Relaxed structures from a DFT study of Be on Al's site in AlAs (F-43m)

They can include metastable forms, forms that only their symmetry keeps from distorting, and reference structures, such as a clean host or a free molecule. Many lattices were held, and may come from another functional. Learned potentials proposed many of the starting structures, and made any amorphous part.

A supercell with the defect (31 Al, 32 As and 1 Be atoms, charge -1), relaxed in HSE06:
64
Lattice="0 0 11.3573 0 11.3574 0 -11.3574 0 0" pbc="T T T"
Al -5.68 0.002 -0.001
Al 0.001 -0.001 -0.001
Al -8.482 2.878 0.023
Be -5.667 5.667 0.012
Al -0.002 5.68 -0.001
Al -2.878 8.482 0.022
As -7.021 4.348 1.33
As -4.349 7.022 1.33
As -9.931 1.433 1.413
As -4.265 1.435 1.414
As -1.435 4.265 1.414
As -9.931 7.098 1.416
As -7.099 9.932 1.417
As -1.432 9.93 1.413
Al -8.515 0.001 2.835
Al -2.848 0.004 2.831
Al -0.005 2.848 2.831
Al -5.709 2.881 2.798
Al -8.482 5.656 2.801
Al -2.881 5.71 2.797
Al -5.657 8.481 2.801
Al 0 8.514 2.834
As -7.094 1.431 4.248
As -9.931 4.265 4.247
As -4.265 4.265 4.244
As -7.1 7.099 4.248
As -1.43 7.094 4.247
As -4.266 9.931 4.246
As -1.424 1.424 4.255
As -9.937 9.937 4.259
Al -5.68 -0.001 5.68
Al -0.001 0.001 5.678
Al -8.514 2.844 5.678
Al -2.848 2.849 5.675
Al -5.679 5.68 5.677
Al 0.001 5.679 5.68
Al -8.512 8.512 5.683
Al -2.843 8.516 5.676
As -9.937 1.42 7.099
As -4.266 1.433 7.105
As -7.098 4.262 7.104
As -1.432 4.266 7.106
As -9.924 7.088 7.112
As -4.26 7.099 7.101
As -7.088 9.924 7.112
As -1.419 9.937 7.099
Al -2.843 0.003 8.521
Al 0 2.845 8.522
Al -11.353 8.512 8.524
Al -8.512 11.353 8.524
Al -5.656 2.878 8.555
Al -8.471 5.702 8.564
Al -2.878 5.657 8.554
Al -5.699 8.473 8.563
As -7.1 1.43 9.937
As -1.43 1.432 9.942
As -9.931 4.263 9.938
As -1.431 7.099 9.937
As -9.924 9.924 9.948
As -4.26 9.935 9.937
As -4.349 4.349 10.014
As -7 7.002 10.034
Al -2.881 2.881 11.326
Al -8.472 8.472 11.335

A supercell with the defect (31 Al, 32 As and 1 Be atoms, charge -1), relaxed in PBEsol:
64
Lattice="0 0 11.3573 0 11.3574 0 -11.3574 0 0" pbc="T T T"
Al -5.68 0.002 -0.001
Al -8.481 2.879 0.024
Be -5.663 5.662 0.017
Al -0.002 5.68 -0.001
Al -2.88 8.48 0.022
Al -11.356 11.355 -0.001
As -7.016 4.357 1.321
As -4.358 7.017 1.321
As -9.931 1.434 1.413
As -4.266 1.438 1.412
As -1.438 4.266 1.413
As -9.93 7.098 1.416
As -7.099 9.933 1.418
As -1.433 9.928 1.413
Al -8.515 0.002 2.836
Al -2.85 0.005 2.828
Al -0.007 2.849 2.83
Al -5.714 2.884 2.795
Al -8.481 5.655 2.8
Al -2.884 5.714 2.795
Al -5.656 8.48 2.799
Al 0 8.513 2.834
As -7.093 1.432 4.248
As -9.93 4.265 4.245
As -4.266 4.266 4.241
As -7.101 7.1 4.247
As -1.43 7.092 4.246
As -4.267 9.931 4.244
As -1.426 1.424 4.254
As -9.937 9.937 4.259
Al -0.002 0.002 5.677
Al -8.514 2.845 5.679
Al -2.85 2.85 5.673
Al -11.356 5.679 5.681
Al -5.68 5.68 5.677
Al -8.512 8.512 5.684
Al -2.843 8.516 5.675
Al -5.68 11.356 5.681
As -9.937 1.419 7.099
As -4.266 1.434 7.106
As -7.098 4.263 7.106
As -1.433 4.265 7.106
As -9.921 7.086 7.115
As -4.26 7.099 7.101
As -7.086 9.921 7.115
As -1.419 9.937 7.099
Al -2.842 0.004 8.521
Al 0.001 2.845 8.522
Al -11.353 8.512 8.524
Al -8.512 11.352 8.524
Al -5.656 2.879 8.556
Al -8.467 5.704 8.569
Al -2.88 5.656 8.555
Al -5.699 8.469 8.567
As -7.1 1.431 9.936
As -1.43 1.433 9.944
As -9.93 4.263 9.938
As -1.432 7.099 9.936
As -9.921 9.921 9.95
As -4.26 9.935 9.937
As -4.357 4.358 10.019
As -6.986 6.99 10.048
Al -2.884 2.885 11.322
Al -8.467 8.469 11.334

A supercell with the defect (31 Al, 32 As and 1 Be atoms, charge -1), relaxed in RPBE:
64
Lattice="0 0 11.3573 0 11.3574 0 -11.3574 0 0" pbc="T T T"
Al -5.68 0.002 -0.001
Al -8.481 2.879 0.024
Be -5.665 5.665 0.014
Al -0.002 5.68 -0.001
Al -2.88 8.481 0.023
Al -11.356 11.356 0
As -7.015 4.357 1.321
As -4.358 7.015 1.321
As -9.93 1.433 1.414
As -4.265 1.437 1.413
As -1.437 4.265 1.414
As -9.93 7.098 1.416
As -7.099 9.933 1.418
As -1.433 9.928 1.413
Al -8.515 0.002 2.836
Al -2.849 0.005 2.829
Al -0.006 2.849 2.83
Al -5.713 2.884 2.795
Al -8.48 5.654 2.8
Al -2.884 5.714 2.794
Al -5.656 8.48 2.799
Al 0 8.513 2.834
As -7.092 1.432 4.248
As -9.929 4.265 4.246
As -4.265 4.266 4.241
As -7.1 7.1 4.247
As -1.43 7.092 4.246
As -4.267 9.93 4.244
As -1.425 1.424 4.255
As -9.937 9.937 4.259
Al -0.002 0.002 5.677
Al -8.514 2.844 5.679
Al -2.849 2.85 5.673
Al -11.356 5.679 5.68
Al -5.68 5.68 5.676
Al -8.513 8.512 5.684
Al -2.843 8.515 5.675
Al -5.68 11.356 5.68
As -9.937 1.419 7.1
As -4.266 1.434 7.106
As -7.098 4.262 7.106
As -1.433 4.265 7.107
As -9.922 7.087 7.115
As -4.26 7.099 7.101
As -7.086 9.921 7.114
As -1.419 9.937 7.099
Al -2.842 0.004 8.521
Al 0 2.845 8.523
Al -11.353 8.512 8.524
Al -8.513 11.352 8.524
Al -5.655 2.879 8.557
Al -8.468 5.704 8.568
Al -2.88 5.655 8.555
Al -5.7 8.47 8.566
As -7.1 1.431 9.936
As -1.43 1.433 9.945
As -9.93 4.263 9.938
As -1.432 7.1 9.936
As -9.922 9.921 9.95
As -4.26 9.935 9.937
As -4.358 4.358 10.021
As -6.988 6.992 10.045
Al -2.884 2.885 11.323
Al -8.468 8.47 11.333
